Relaxed surfaces of Ba3Ga3TaGe2O14 (P321)

Miller indices refer to the conventional cell with roughly a = 8.7 Å, c = 5.2 Å. A slab's termination, or an adsorbate's site, needn't be the most stable one. Unless it was free, the lattice is the bulk crystal's, which may come from another functional.

A (10-10) slab (3 Ba, 3 Ga, 2 Ge, 14 O and 1 Ta atoms), relaxed in r2SCAN with the first 11 atoms held:
23
Lattice="5.2142 0 0 0 8.6541 0 0 0 23.8334" pbc="T T F"
O 1.186 4.361 10.316
O 1.791 7.614 10.653
O 4.028 2.923 11.146
O 4.028 5.696 11.086
Ba 0 0.638 11.917
Ta 0 4.327 11.917
Ga 2.607 6.493 11.917
O 1.186 2.923 12.688
O 1.186 5.696 12.747
O 3.423 7.614 13.18
O 4.028 4.361 13.518
O 2.153 7.653 7.938
Ba 0.053 6.521 8.721
Ge 2.594 8.547 9.336
O 1.829 1.508 9.608
O 4.285 8.615 9.621
Ga 2.381 3 10.366
Ga 2.833 3 13.468
O 3.385 1.508 14.225
O 0.929 8.615 14.212
Ge 2.62 8.547 14.498
Ba 5.161 6.521 15.112
O 3.061 7.653 15.895

A (10-10) slab with OH added as an adsorbate (3 Ba, 3 Ga, 2 Ge, 1 H, 15 O and 1 Ta atoms, net moment 1 μB), relaxed in r2SCAN with the first 13 atoms held:
25
Lattice="5.2142 0 0 0 8.6541 0 0 0 23.8334" pbc="T T F"
O 2.153 7.653 6.688
Ba 0.053 6.521 7.471
Ge 2.594 8.547 8.086
O 1.829 1.508 8.358
O 4.285 8.615 8.371
Ga 2.381 3 9.116
O 1.186 4.361 9.066
O 1.791 7.614 9.403
O 4.028 5.696 9.836
O 4.028 2.923 9.896
Ba 0 0.638 10.667
Ta 0 4.327 10.667
Ga 2.607 6.493 10.667
O 1.41 2.888 11.164
O 1.205 5.65 11.529
O 3.503 7.534 11.937
O 4.129 4.232 12.294
Ga 2.637 3.152 12.542
O 3.381 1.495 12.876
O 1 8.412 13.135
Ge 2.729 8.564 13.164
Ba 0.006 6.101 13.817
O 1.792 3.907 14.025
H 1.538 3.194 14.619
O 3.054 7.739 14.685

A (10-10) slab (3 Ba, 3 Ga, 2 Ge, 14 O and 1 Ta atoms), relaxed in r2SCAN with the first 13 atoms held:
23
Lattice="5.2142 0 0 0 8.6541 0 0 0 23.8334" pbc="T T F"
O 2.153 7.653 6.688
Ba 0.053 6.521 7.471
Ge 2.594 8.547 8.086
O 1.829 1.508 8.358
O 4.285 8.615 8.371
Ga 2.381 3 9.116
O 1.186 4.361 9.066
O 1.791 7.614 9.403
O 4.028 5.696 9.836
O 4.028 2.923 9.896
Ba 0 0.638 10.667
Ta 0 4.327 10.667
Ga 2.607 6.493 10.667
O 1.439 2.84 11.134
O 1.221 5.581 11.528
O 3.517 7.531 11.889
Ga 2.938 2.856 12.126
O 4.173 4.158 12.343
O 0.999 8.502 12.912
O 3.437 1.401 12.993
Ge 2.686 8.435 13.217
Ba 0.031 6.429 13.88
O 3.093 7.511 14.607

A (10-10) slab (3 Ba, 3 Ga, 2 Ge, 14 O and 1 Ta atoms), relaxed in HSE06+D4 with the first 13 atoms held:
23
Lattice="5.2142 0 0 0 8.6541 0 0 0 23.8334" pbc="T T F"
O 2.153 7.653 6.688
Ba 0.053 6.521 7.471
Ge 2.594 8.547 8.086
O 1.829 1.508 8.358
O 4.285 8.615 8.371
Ga 2.381 3 9.116
O 1.186 4.361 9.066
O 1.791 7.614 9.403
O 4.028 5.696 9.836
O 4.028 2.923 9.896
Ba 0 0.638 10.667
Ta 0 4.327 10.667
Ga 2.607 6.493 10.667
O 1.429 2.847 11.128
O 1.22 5.575 11.521
O 3.514 7.543 11.875
Ga 2.934 2.863 12.107
O 4.165 4.164 12.326
O 1 8.498 12.879
O 3.424 1.407 12.969
Ge 2.682 8.445 13.196
Ba 0.012 6.447 13.837
O 3.091 7.522 14.581

A (10-10) slab with OH added as an adsorbate (3 Ba, 3 Ga, 2 Ge, 1 H, 15 O and 1 Ta atoms, net moment 1 μB), relaxed in HSE06+D4 with the first 13 atoms held:
25
Lattice="5.2142 0 0 0 8.6541 0 0 0 23.8334" pbc="T T F"
O 2.153 7.653 6.688
Ba 0.053 6.521 7.471
Ge 2.594 8.547 8.086
O 1.829 1.508 8.358
O 4.285 8.615 8.371
Ga 2.381 3 9.116
O 1.186 4.361 9.066
O 1.791 7.614 9.403
O 4.028 5.696 9.836
O 4.028 2.923 9.896
Ba 0 0.638 10.667
Ta 0 4.327 10.667
Ga 2.607 6.493 10.667
O 1.382 2.894 11.182
O 1.211 5.638 11.527
O 3.489 7.506 11.987
O 4.123 4.252 12.288
Ga 2.634 3.18 12.519
O 3.364 1.511 12.815
Ge 2.713 8.599 13.141
O 1.028 8.352 13.22
Ba 0.022 6.08 13.757
O 1.823 3.927 14.029
H 1.565 3.22 14.623
O 3.297 7.985 14.75
